Relaxed point defects in MgHf3N4 (Pm-3m)

Each is one defect in a periodic cell, named by the atoms that it adds and removes. Nearby atoms may have rearranged, and its site needn't be the most stable one. Unless it was free, the lattice is the bulk crystal's, which may come from another functional.

One interstitial N atom (Hf24Mg8N33), relaxed in r2SCAN with the lattice free:
65
Lattice="9.0134 0 0.0081 0 8.9613 0 9.0216 8.9613 9.0484" pbc="T T T"
Hf 6.762 2.248 0.006
N 4.515 2.267 0.012
N 2.275 4.49 0.01
Mg 4.519 4.49 0.009
N 6.761 4.49 0.022
Mg 9.022 4.49 0.034
N 4.515 6.712 0.012
Hf 6.762 6.732 0.006
N 8.678 8.971 1.663
Hf 2.359 8.971 2.225
Hf 4.52 2.289 2.273
N 4.52 4.49 2.273
Hf 6.78 4.49 2.274
N 9.027 4.49 2.277
Hf 11.274 4.49 2.28
Hf 4.52 6.691 2.273
N 6.782 6.735 2.276
N 11.273 6.735 2.278
Hf 9.027 6.823 2.277
N 4.52 8.971 2.273
Hf 6.682 8.971 2.32
Hf 9.027 11.118 2.277
N 6.782 11.206 2.276
N 11.273 11.206 2.278
N 9.376 8.971 2.891
N 6.766 4.49 4.536
Mg 9.032 4.49 4.52
N 11.293 4.49 4.532
N 4.526 6.712 4.534
Hf 6.778 6.714 4.547
Hf 11.293 6.732 4.548
N 4.526 11.229 4.534
Hf 6.778 11.227 4.547
Hf 11.293 11.209 4.548
Mg 13.535 13.451 4.545
N 9.027 6.684 4.571
N 6.741 8.971 4.556
N 11.371 8.971 4.593
Mg 13.532 8.971 4.563
N 9.027 11.257 4.571
Mg 8.999 8.971 4.758
N 11.286 6.729 6.794
N 9.031 8.971 6.797
Hf 11.328 8.971 6.788
N 13.538 8.971 6.801
Hf 15.748 8.971 6.814
N 11.286 11.212 6.794
Hf 13.538 11.226 6.801
N 15.789 11.212 6.808
Hf 9.031 11.254 6.797
N 9.031 13.451 6.797
Hf 11.292 13.451 6.793
N 13.538 13.451 6.801
Hf 15.783 13.451 6.81
Hf 9.031 15.648 6.797
Hf 13.538 15.676 6.801
N 15.789 15.69 6.808
Mg 9.063 8.971 8.836
N 11.322 8.971 9.039
Mg 13.543 8.971 9.039
N 15.705 8.971 9.009
Hf 11.285 11.227 9.047
N 9.035 11.257 9.023
N 9.035 15.646 9.023
Hf 11.285 15.675 9.047
